Relaxed structures from a DFT study of interstitial Al at the 30° Shockley partial in Si (Fd-3m)

They can include metastable forms and reference structures, such as a clean host or a free molecule. Learned potentials proposed many of the starting structures, and made any amorphous part.

The defect in the perfect supercell (AlSi576), relaxed in r2SCAN:
577
Lattice="20.0042 -18.8602 0 20.0042 18.8602 0 0 0 15.3993" pbc="T T T"
Si 20.004 -16.501 0.001
Si 22.227 -15.718 0.002
Si 15.56 -13.35 0.001
Si 22.225 -13.36 0.003
Si 17.784 -12.568 0.001
Si 24.447 -12.577 0.004
Si 11.114 -10.211 0
Si 17.782 -10.212 0.002
Si 24.436 -10.218 0.007
Si 13.337 -9.427 0.001
Si 20.005 -9.428 0.002
Si 26.654 -9.43 0.014
Si 13.337 -7.071 0.002
Si 20.005 -7.072 0.002
Si 26.663 -7.071 0.002
Si 8.891 -6.286 0.001
Si 15.56 -6.287 0.002
Si 22.227 -6.285 0.002
Si 28.886 -6.284 0.017
Si 8.891 -3.929 0.001
Si 15.561 -3.931 0.002
Si 22.228 -3.928 0.001
Si 4.444 -3.144 0
Si 11.114 -3.146 0.002
Si 17.784 -3.146 0.002
Si 24.449 -3.141 0
Si 31.09 -3.063 0.041
Si 4.444 -0.788 0.001
Si 11.114 -0.789 0.003
Si 17.784 -0.79 0.002
Si 24.449 -0.783 -0.001
Si 37.786 -0.78 -0.001
Si 31.102 -0.722 0.023
Si 0.001 0.001 0.001
Si 6.667 -0.005 0.002
Si 13.338 -0.007 0.003
Si 20.006 -0.002 0.001
Si 26.67 0.006 -0.001
Si 33.342 0.02 0.002
Si 13.339 2.349 0.004
Si 6.665 2.351 0.003
Si 20.006 2.355 0.001
Si 26.671 2.363 -0.001
Si 33.342 2.375 0.001
Si 8.889 3.132 0.004
Si 15.563 3.13 0.003
Si 22.228 3.144 -0.001
Si 28.891 3.156 0
Si 35.566 3.155 0.001
Si 8.883 5.488 0.005
Si 15.568 5.486 0.008
Si 22.228 5.501 -0.001
Si 28.893 5.512 -0.001
Si 11.113 6.255 0.008
Si 17.787 6.28 0.001
Si 24.45 6.289 -0.001
Si 31.117 6.293 -0.001
Si 11.102 8.611 0.021
Si 17.788 8.637 0.003
Si 24.451 8.646 -0.002
Si 20.009 9.429 -0.001
Si 26.672 9.434 -0.001
Si 13.364 11.753 0.046
Si 20.006 11.787 -0.001
Si 26.672 11.791 0
Si 22.228 12.574 -0.001
Si 22.225 14.931 -0.001
Si 13.37 9.363 0.055
Si 18.893 -15.715 1.926
Si 18.892 -13.357 1.927
Si 25.558 -13.364 1.928
Si 14.448 -12.567 1.926
Si 21.115 -12.573 1.928
Si 14.448 -10.211 1.926
Si 21.11 -10.216 1.929
Si 27.776 -10.224 1.928
Si 10.003 -9.427 1.925
Si 16.671 -9.428 1.927
Si 23.331 -9.43 1.931
Si 10.003 -7.07 1.926
Si 16.671 -7.071 1.927
Si 23.334 -7.072 1.928
Si 30.001 -7.081 1.932
Si 12.226 -6.286 1.926
Si 18.894 -6.288 1.927
Si 25.556 -6.285 1.929
Si 32.215 -6.285 1.933
Si 5.556 -3.928 1.925
Si 12.226 -3.93 1.927
Si 18.895 -3.931 1.927
Si 25.56 -3.927 1.925
Si 32.23 -3.92 1.919
Si 7.779 -3.145 1.926
Si 14.45 -3.147 1.928
Si 21.117 -3.144 1.926
Si 27.783 -3.14 1.924
Si 34.452 -3.136 1.924
Si 1.112 -0.785 1.925
Si 7.779 -0.788 1.927
Si 14.45 -0.791 1.928
Si 21.117 -0.787 1.925
Si 27.782 -0.779 1.924
Si 34.452 -0.777 1.923
Si 3.334 -0.001 1.926
Si 10.003 -0.006 1.928
Si 16.673 -0.007 1.928
Si 23.338 0.001 1.924
Si 29.993 0.039 1.943
Si 36.675 0.005 1.924
Si 16.674 2.349 1.929
Si 3.333 2.356 1.927
Si 10.002 2.351 1.929
Si 23.339 2.359 1.924
Si 29.999 2.388 1.933
Si 36.674 2.362 1.925
Si 5.556 3.14 1.928
Si 12.227 3.13 1.93
Si 18.895 3.139 1.926
Si 25.56 3.147 1.924
Si 32.228 3.156 1.927
Si 12.23 5.486 1.936
Si 18.897 5.496 1.927
Si 25.561 5.505 1.923
Si 32.229 5.511 1.926
Si 14.459 6.249 1.941
Si 7.777 6.28 1.929
Si 21.118 6.286 1.924
Si 27.782 6.294 1.924
Si 21.119 8.643 1.924
Si 27.784 8.65 1.924
Si 9.994 9.422 1.937
Si 16.688 9.428 1.931
Si 23.34 9.432 1.923
Si 16.675 11.787 1.927
Si 23.339 11.789 1.924
Si 18.896 12.575 1.924
Si 25.561 12.576 1.924
Si 18.892 14.933 1.923
Si 21.115 15.718 1.924
Si 14.488 8.595 1.986
Si 8.891 -6.285 3.85
Si 28.895 -3.927 3.848
Si 35.563 -3.926 3.848
Si 4.445 -3.143 3.85
Si 31.116 -3.139 3.847
Si 24.448 -0.784 3.85
Si 31.116 -0.777 3.847
Si 37.786 -0.783 3.849
Si 0 0.001 3.85
Si 26.669 0.004 3.849
Si 33.339 0.006 3.849
Si 20.007 2.355 3.85
Si 26.671 2.363 3.849
Si 33.34 2.364 3.849
Si 22.228 3.144 3.849
Si 35.563 3.147 3.85
Si 22.229 5.501 3.848
Si 24.45 6.29 3.848
Si 24.452 8.647 3.848
Si 26.672 9.436 3.847
Si 20.007 11.788 3.85
Si 26.673 11.792 3.849
Si 15.559 12.576 3.847
Si 22.229 12.575 3.849
Si 22.227 14.932 3.849
Si 17.782 15.719 3.848
Si 20.004 -16.502 3.85
Si 22.227 -15.717 3.851
Si 15.559 -13.356 3.85
Si 22.226 -13.36 3.852
Si 17.781 -12.572 3.851
Si 24.449 -12.575 3.853
Si 11.114 -10.21 3.85
Si 17.78 -10.215 3.852
Si 24.446 -10.218 3.852
Si 13.336 -9.427 3.851
Si 20.002 -9.43 3.853
Si 26.669 -9.431 3.853
Si 13.337 -7.07 3.852
Si 20.003 -7.073 3.853
Si 26.669 -7.073 3.851
Si 15.56 -6.287 3.852
Si 22.225 -6.286 3.853
Si 28.89 -6.285 3.853
Si 8.891 -3.929 3.851
Si 15.561 -3.931 3.852
Si 22.227 -3.929 3.851
Si 11.114 -3.146 3.852
Si 17.784 -3.148 3.851
Si 24.449 -3.141 3.85
Si 4.446 -0.786 3.851
Si 11.115 -0.79 3.853
Si 17.785 -0.793 3.85
Si 6.669 -0.002 3.852
Si 13.338 -0.008 3.853
Si 20.006 -0.003 3.85
Si 13.34 2.348 3.855
Si 6.668 2.355 3.853
Si 8.891 3.139 3.853
Si 15.565 3.125 3.858
Si 28.889 3.162 3.856
Si 8.891 5.496 3.853
Si 15.57 5.478 3.863
Si 28.892 5.516 3.853
Si 11.114 6.279 3.854
Si 17.786 6.282 3.851
Si 31.117 6.294 3.85
Si 11.116 8.636 3.854
Si 17.793 8.641 3.854
Si 13.335 9.428 3.859
Si 20.013 9.43 3.851
Si 13.338 11.788 3.851
Si 18.893 -15.715 5.775
Si 18.893 -13.358 5.776
Si 25.56 -13.361 5.777
Si 14.447 -12.57 5.775
Si 21.115 -12.573 5.776
Si 14.447 -10.213 5.776
Si 21.114 -10.216 5.777
Si 27.782 -10.219 5.776
Si 10.002 -9.425 5.775
Si 16.669 -9.429 5.776
Si 23.336 -9.43 5.777
Si 10.002 -7.069 5.775
Si 16.67 -7.072 5.777
Si 23.337 -7.073 5.776
Si 30.006 -7.074 5.773
Si 12.226 -6.286 5.776
Si 18.893 -6.288 5.777
Si 25.558 -6.286 5.775
Si 32.226 -6.283 5.772
Si 5.557 -3.928 5.775
Si 12.226 -3.93 5.777
Si 18.895 -3.932 5.777
Si 25.561 -3.928 5.774
Si 32.229 -3.925 5.772
Si 7.78 -3.144 5.776
Si 14.45 -3.148 5.777
Si 21.117 -3.144 5.776
Si 27.783 -3.14 5.773
Si 34.451 -3.139 5.771
Si 1.111 -0.785 5.774
Si 7.78 -0.787 5.776
Si 14.45 -0.792 5.777
Si 21.116 -0.787 5.775
Si 27.783 -0.782 5.773
Si 34.451 -0.781 5.772
Si 3.334 0 5.775
Si 10.003 -0.004 5.777
Si 16.675 -0.014 5.777
Si 23.337 0.001 5.774
Si 30.005 0.005 5.772
Si 36.674 0.003 5.773
Si 16.679 2.339 5.776
Si 3.334 2.357 5.776
Si 10.003 2.353 5.777
Si 23.338 2.359 5.774
Si 30.005 2.365 5.773
Si 36.674 2.361 5.774
Si 5.556 3.142 5.777
Si 12.227 3.135 5.777
Si 18.896 3.139 5.775
Si 25.559 3.147 5.773
Si 32.228 3.149 5.773
Si 12.227 5.492 5.777
Si 18.899 5.497 5.774
Si 25.561 5.505 5.773
Si 32.228 5.507 5.774
Si 7.779 6.284 5.777
Si 14.449 6.279 5.776
Si 21.12 6.286 5.774
Si 27.779 6.302 5.773
Si 14.453 8.639 5.774
Si 21.125 8.643 5.773
Si 27.782 8.656 5.774
Si 10 9.428 5.775
Si 16.674 9.43 5.773
Si 23.344 9.432 5.773
Si 16.672 11.788 5.772
Si 23.341 11.789 5.773
Si 18.894 12.575 5.772
Si 25.562 12.576 5.774
Si 18.893 14.933 5.773
Si 21.116 15.718 5.774
Si 20.004 -16.502 7.7
Si 22.227 -15.717 7.701
Si 15.559 -13.355 7.699
Si 22.226 -13.36 7.701
Si 17.782 -12.572 7.7
Si 24.449 -12.575 7.701
Si 11.113 -10.21 7.699
Si 17.78 -10.215 7.7
Si 24.446 -10.217 7.701
Si 13.336 -9.427 7.7
Si 20.002 -9.43 7.7
Si 26.669 -9.431 7.699
Si 13.337 -7.071 7.701
Si 20.004 -7.073 7.702
Si 26.669 -7.073 7.699
Si 8.891 -6.285 7.7
Si 15.56 -6.287 7.702
Si 22.226 -6.286 7.7
Si 28.89 -6.284 7.694
Si 8.891 -3.929 7.701
Si 15.561 -3.931 7.702
Si 22.228 -3.929 7.7
Si 28.895 -3.926 7.698
Si 35.563 -3.926 7.696
Si 4.446 -3.143 7.7
Si 11.114 -3.146 7.702
Si 17.784 -3.148 7.703
Si 24.45 -3.141 7.698
Si 31.116 -3.138 7.697
Si 4.446 -0.786 7.7
Si 11.115 -0.789 7.701
Si 17.785 -0.793 7.703
Si 24.448 -0.783 7.698
Si 31.116 -0.777 7.697
Si 37.786 -0.783 7.698
Si 0 0.001 7.699
Si 6.669 -0.002 7.701
Si 13.338 -0.007 7.701
Si 20.006 -0.002 7.7
Si 26.669 0.004 7.696
Si 33.339 0.007 7.696
Si 13.34 2.349 7.7
Si 6.668 2.355 7.701
Si 20.007 2.355 7.7
Si 26.671 2.363 7.697
Si 33.34 2.364 7.697
Si 8.891 3.139 7.701
Si 15.565 3.125 7.695
Si 22.228 3.143 7.699
Si 35.563 3.147 7.698
Si 28.889 3.162 7.69
Si 8.89 5.496 7.7
Si 15.57 5.478 7.688
Si 22.229 5.501 7.699
Si 28.892 5.516 7.694
Si 11.114 6.279 7.699
Si 17.786 6.282 7.698
Si 24.45 6.289 7.698
Si 31.117 6.294 7.697
Si 11.116 8.635 7.695
Si 17.794 8.641 7.691
Si 24.452 8.647 7.699
Si 13.334 9.428 7.688
Si 20.013 9.43 7.694
Si 26.673 9.436 7.7
Si 13.339 11.788 7.694
Si 20.008 11.788 7.695
Si 26.673 11.792 7.7
Si 15.559 12.577 7.696
Si 22.229 12.575 7.697
Si 22.227 14.932 7.698
Si 17.782 15.719 7.697
Si 18.893 -15.715 9.624
Si 18.892 -13.357 9.625
Si 25.558 -13.363 9.626
Si 14.448 -12.566 9.623
Si 21.115 -12.573 9.625
Si 14.448 -10.21 9.625
Si 21.111 -10.216 9.625
Si 27.776 -10.223 9.624
Si 10.002 -9.426 9.625
Si 16.671 -9.428 9.626
Si 23.331 -9.43 9.622
Si 10.003 -7.07 9.625
Si 16.671 -7.071 9.627
Si 23.335 -7.072 9.625
Si 30.001 -7.08 9.615
Si 12.226 -6.286 9.626
Si 18.894 -6.288 9.627
Si 25.557 -6.284 9.622
Si 32.217 -6.285 9.612
Si 5.556 -3.928 9.625
Si 12.226 -3.93 9.627
Si 18.895 -3.931 9.627
Si 25.561 -3.926 9.624
Si 32.231 -3.919 9.625
Si 7.779 -3.145 9.626
Si 14.449 -3.147 9.627
Si 21.117 -3.143 9.625
Si 27.783 -3.139 9.622
Si 34.452 -3.136 9.619
Si 1.112 -0.785 9.623
Si 7.779 -0.788 9.626
Si 14.45 -0.79 9.627
Si 21.117 -0.787 9.625
Si 27.782 -0.778 9.621
Si 34.452 -0.777 9.621
Si 3.334 -0.001 9.625
Si 10.002 -0.005 9.626
Si 16.673 -0.007 9.626
Si 23.339 0.001 9.623
Si 29.993 0.04 9.601
Si 36.675 0.005 9.622
Si 16.674 2.349 9.625
Si 3.333 2.356 9.625
Si 10.002 2.351 9.626
Si 23.339 2.359 9.624
Si 30 2.389 9.612
Si 36.675 2.363 9.623
Si 5.556 3.14 9.626
Si 12.226 3.131 9.625
Si 18.895 3.139 9.624
Si 25.56 3.147 9.622
Si 32.228 3.156 9.62
Si 12.228 5.487 9.618
Si 18.897 5.496 9.622
Si 25.561 5.505 9.623
Si 32.229 5.512 9.622
Si 14.458 6.249 9.611
Si 7.777 6.28 9.625
Si 21.118 6.286 9.623
Si 27.782 6.294 9.622
Si 14.49 8.595 9.559
Si 21.119 8.643 9.621
Si 27.784 8.65 9.624
Si 9.993 9.424 9.611
Si 16.69 9.429 9.615
Si 23.34 9.432 9.623
Si 16.677 11.788 9.616
Si 23.339 11.789 9.622
Si 18.898 12.575 9.62
Si 25.561 12.576 9.624
Si 18.893 14.933 9.622
Si 21.116 15.718 9.623
Si 20.004 -16.501 11.549
Si 22.227 -15.718 11.55
Si 15.56 -13.35 11.548
Si 17.784 -12.568 11.55
Si 24.447 -12.576 11.55
Si 11.114 -10.211 11.549
Si 24.437 -10.218 11.547
Si 26.655 -9.43 11.539
Si 26.666 -7.07 11.548
Si 28.89 -6.284 11.532
Si 35.558 -3.92 11.545
Si 4.444 -3.144 11.549
Si 24.449 -3.14 11.549
Si 31.091 -3.062 11.504
Si 24.45 -0.783 11.549
Si 37.786 -0.78 11.547
Si 31.102 -0.721 11.522
Si 0.002 0.001 11.547
Si 26.671 0.006 11.547
Si 33.342 0.021 11.542
Si 20.006 2.355 11.549
Si 26.672 2.364 11.547
Si 33.342 2.375 11.545
Si 22.228 3.144 11.549
Si 28.892 3.156 11.546
Si 35.566 3.155 11.547
Si 8.883 5.488 11.549
Si 15.567 5.487 11.545
Si 22.229 5.501 11.548
Si 28.893 5.512 11.548
Si 11.113 6.254 11.549
Si 17.787 6.28 11.548
Si 24.45 6.289 11.548
Si 31.117 6.293 11.548
Si 11.099 8.612 11.527
Si 17.789 8.636 11.543
Si 24.451 8.646 11.548
Si 13.373 9.356 11.49
Si 20.009 9.429 11.547
Si 26.672 9.434 11.549
Si 13.366 11.749 11.495
Si 20.007 11.786 11.545
Si 26.672 11.791 11.549
Si 15.577 12.574 11.549
Si 22.229 12.574 11.547
Si 22.226 14.931 11.548
Si 17.78 15.719 11.547
Si 22.225 -13.36 11.55
Si 17.782 -10.212 11.551
Si 13.337 -9.427 11.55
Si 20.005 -9.428 11.551
Si 13.337 -7.071 11.551
Si 20.005 -7.072 11.552
Si 8.891 -6.286 11.55
Si 15.56 -6.287 11.552
Si 22.227 -6.285 11.551
Si 8.891 -3.929 11.551
Si 15.561 -3.93 11.552
Si 22.228 -3.928 11.55
Si 28.895 -3.919 11.552
Si 11.114 -3.146 11.551
Si 17.784 -3.146 11.552
Si 4.444 -0.788 11.55
Si 11.114 -0.789 11.552
Si 17.784 -0.79 11.551
Si 6.667 -0.005 11.551
Si 13.338 -0.007 11.552
Si 20.006 -0.002 11.55
Si 13.338 2.35 11.551
Si 6.664 2.351 11.551
Si 8.889 3.132 11.551
Si 15.562 3.131 11.55
Si 18.904 -15.702 13.475
Si 25.544 -13.379 13.476
Si 18.898 -13.348 13.475
Si 14.448 -12.568 13.474
Si 21.12 -12.568 13.476
Si 27.699 -10.264 13.476
Si 14.448 -10.212 13.475
Si 21.116 -10.212 13.476
Si 10.002 -9.426 13.474
Si 16.671 -9.428 13.476
Si 23.337 -9.427 13.476
Si 10.002 -7.07 13.475
Si 16.671 -7.071 13.476
Si 23.338 -7.07 13.476
Si 29.943 -7.11 13.474
Si 12.226 -6.286 13.476
Si 18.894 -6.287 13.476
Si 25.56 -6.282 13.475
Al 32.231 -5.947 13.474
Si 5.556 -3.929 13.475
Si 12.226 -3.93 13.476
Si 18.895 -3.93 13.476
Si 25.56 -3.925 13.474
Si 32.228 -3.595 13.472
Si 7.779 -3.145 13.476
Si 14.449 -3.146 13.477
Si 21.117 -3.143 13.475
Si 27.78 -3.135 13.472
Si 34.501 -3.064 13.47
Si 1.108 -0.788 13.474
Si 7.779 -0.789 13.476
Si 14.45 -0.79 13.477
Si 21.117 -0.786 13.475
Si 27.782 -0.776 13.473
Si 34.48 -0.723 13.472
Si 3.33 -0.006 13.475
Si 10.002 -0.006 13.477
Si 16.673 -0.006 13.476
Si 23.338 0.002 13.474
Si 30 0.021 13.472
Si 36.698 0.037 13.473
Si 3.326 2.35 13.476
Si 16.674 2.35 13.476
Si 10.001 2.351 13.477
Si 23.339 2.359 13.473
Si 30.003 2.376 13.473
Si 36.687 2.386 13.473
Si 5.548 3.128 13.477
Si 12.226 3.129 13.477
Si 18.895 3.139 13.475
Si 25.56 3.147 13.473
Si 32.229 3.153 13.473
Si 12.227 5.484 13.478
Si 18.897 5.496 13.474
Si 25.561 5.505 13.473
Si 32.229 5.509 13.473
Si 7.761 6.25 13.477
Si 14.455 6.254 13.477
Si 21.118 6.286 13.473
Si 27.782 6.295 13.473
Si 14.475 8.609 13.475
Si 21.118 8.643 13.473
Si 27.783 8.651 13.473
Si 9.926 9.355 13.476
Si 16.687 9.421 13.472
Si 23.34 9.431 13.473
Si 12.205 10.547 13.455
Si 16.681 11.779 13.471
Si 23.339 11.788 13.473
Si 18.9 12.573 13.471
Si 25.561 12.575 13.474
Si 18.89 14.931 13.472
Si 21.113 15.715 13.473
Si 28.895 -3.919 15.394
Si 35.558 -3.921 15.397
Si 15.575 12.574 15.391
Si 17.781 15.719 15.397
